Relaxed structures: Rh(001) on HfO2(001) (tetragonal zirconia structure)

The metal film is strained to fit the substrate, and the learned potential PET-MAD placed it. DFT then relaxed the substrate's upper half and the film's two nearest planes, with the rest of the film rigid.

The substrate's slab alone (20 Hf and 40 O atoms), relaxed in r2SCAN+rVV10:
60
Lattice="3.5686 7.1372 0 -7.1372 3.5686 0 0 0 28.2991" pbc="T T F"
O -5.413 3.571 5.5
O -1.844 3.571 5.5
O 1.724 3.571 5.5
O -1.844 7.14 5.5
O 1.724 7.14 5.5
Hf -3.631 3.571 6.439
Hf -0.062 3.571 6.439
Hf -3.631 7.139 6.439
Hf -0.063 7.139 6.439
Hf 3.506 7.139 6.439
O -0.059 1.786 7.373
O -3.628 5.355 7.373
O -0.059 5.355 7.373
O -3.628 8.924 7.373
O -0.059 8.924 7.373
O -5.396 3.57 8.092
O -1.828 3.57 8.092
O 1.741 3.57 8.092
O -1.828 7.139 8.092
O 1.741 7.139 8.092
Hf -1.78 1.786 9.068
Hf -5.349 5.355 9.068
Hf -1.78 5.355 9.068
Hf 1.788 5.355 9.068
Hf -1.78 8.923 9.068
O -3.569 1.784 10.091
O 0 1.784 10.091
O -3.569 5.353 10.091
O 0 5.353 10.091
O -3.569 8.921 10.091
O -5.355 3.568 10.717
O -1.786 3.568 10.715
O 1.782 3.567 10.716
O -1.786 7.135 10.716
O 1.782 7.135 10.717
Hf -7.132 3.566 11.702
Hf -3.562 3.566 11.703
Hf 0.005 3.566 11.702
Hf -3.563 7.134 11.702
Hf 0.005 7.134 11.703
O -0.08 1.782 12.661
O -0.068 5.349 12.664
O -3.638 5.351 12.665
O -3.633 8.918 12.662
O -0.07 8.92 12.663
O -5.458 3.569 13.416
O -1.891 3.567 13.413
O 1.68 3.564 13.413
O -1.884 7.134 13.414
O 1.679 7.133 13.416
Hf -1.903 1.782 14.336
Hf 1.661 5.349 14.339
Hf -5.47 5.351 14.341
Hf -1.905 5.351 14.339
Hf -1.906 8.919 14.337
O -0.113 1.783 15.272
O -0.117 5.345 15.275
O -3.682 5.354 15.277
O -3.685 8.917 15.271
O -0.115 8.92 15.27

The substrate's slab alone (20 Hf and 40 O atoms), relaxed in r2SCAN+rVV10:
60
Lattice="3.5686 7.1372 0 -7.1372 3.5686 0 0 0 28.2991" pbc="T T F"
O -5.413 3.571 5.5
O -1.844 3.571 5.5
O 1.724 3.571 5.5
O -1.844 7.14 5.5
O 1.724 7.14 5.5
Hf -3.631 3.571 6.439
Hf -0.062 3.571 6.439
Hf -3.631 7.139 6.439
Hf -0.063 7.139 6.439
Hf 3.506 7.139 6.439
O -0.059 1.786 7.373
O -3.628 5.355 7.373
O -0.059 5.355 7.373
O -3.628 8.924 7.373
O -0.059 8.924 7.373
O -5.396 3.57 8.092
O -1.828 3.57 8.092
O 1.741 3.57 8.092
O -1.828 7.139 8.092
O 1.741 7.139 8.092
Hf -1.78 1.786 9.068
Hf -5.349 5.355 9.068
Hf -1.78 5.355 9.068
Hf 1.788 5.355 9.068
Hf -1.78 8.923 9.068
O -3.569 1.784 10.091
O 0 1.784 10.091
O -3.569 5.353 10.091
O 0 5.353 10.091
O -3.569 8.921 10.091
O -5.353 3.568 10.707
O -1.785 3.568 10.707
O 1.784 3.568 10.707
O -1.785 7.136 10.707
O 1.784 7.136 10.707
Hf -3.566 3.564 11.695
Hf 0.002 3.564 11.695
Hf -3.566 7.133 11.695
Hf 0.002 7.133 11.695
Hf -3.566 10.701 11.695
O -0.025 1.78 12.658
O -3.594 5.348 12.658
O -0.025 5.348 12.658
O -3.594 8.917 12.658
O -0.025 8.917 12.658
O -5.393 3.564 13.403
O -1.825 3.564 13.403
O 1.744 3.564 13.403
O -1.825 7.132 13.403
O 1.744 7.132 13.403
Hf -1.835 1.779 14.329
Hf -5.404 5.348 14.329
Hf -1.835 5.348 14.329
Hf 1.733 5.348 14.329
Hf -1.835 8.917 14.329
O -0.048 1.779 15.264
O -3.616 5.348 15.264
O -0.048 5.348 15.264
O -3.616 8.917 15.264
O -0.048 8.917 15.264

The strained film alone (36 Rh atoms), relaxed in r2SCAN+rVV10:
36
Lattice="3.5686 7.1372 0 -7.1372 3.5686 0 0 0 28.2991" pbc="T T F"
Rh -1.134 1.597 17.533
Rh -3.513 2.787 17.533
Rh -5.892 3.976 17.533
Rh 0.055 3.976 17.533
Rh -2.324 5.166 17.533
Rh -4.703 6.355 17.533
Rh 1.245 6.355 17.533
Rh -1.134 7.545 17.533
Rh -3.513 8.734 17.533
Rh 0.648 2.192 19.379
Rh -1.731 3.382 19.379
Rh -4.11 4.571 19.379
Rh 1.837 4.571 19.379
Rh -0.542 5.761 19.379
Rh -2.921 6.95 19.379
Rh 3.027 6.95 19.379
Rh 0.648 8.14 19.379
Rh -1.731 9.329 19.379
Rh -1.137 1.598 21.288
Rh -3.516 2.787 21.288
Rh -5.895 3.977 21.288
Rh 0.052 3.977 21.288
Rh -2.327 5.167 21.288
Rh -4.706 6.356 21.288
Rh 1.242 6.356 21.288
Rh -1.137 7.546 21.288
Rh -3.516 8.735 21.288
Rh 0.647 2.193 23.182
Rh -1.732 3.382 23.182
Rh -4.111 4.572 23.182
Rh 1.837 4.572 23.182
Rh -0.542 5.761 23.182
Rh -2.921 6.951 23.182
Rh 3.026 6.951 23.182
Rh 0.647 8.14 23.182
Rh -1.732 9.33 23.182
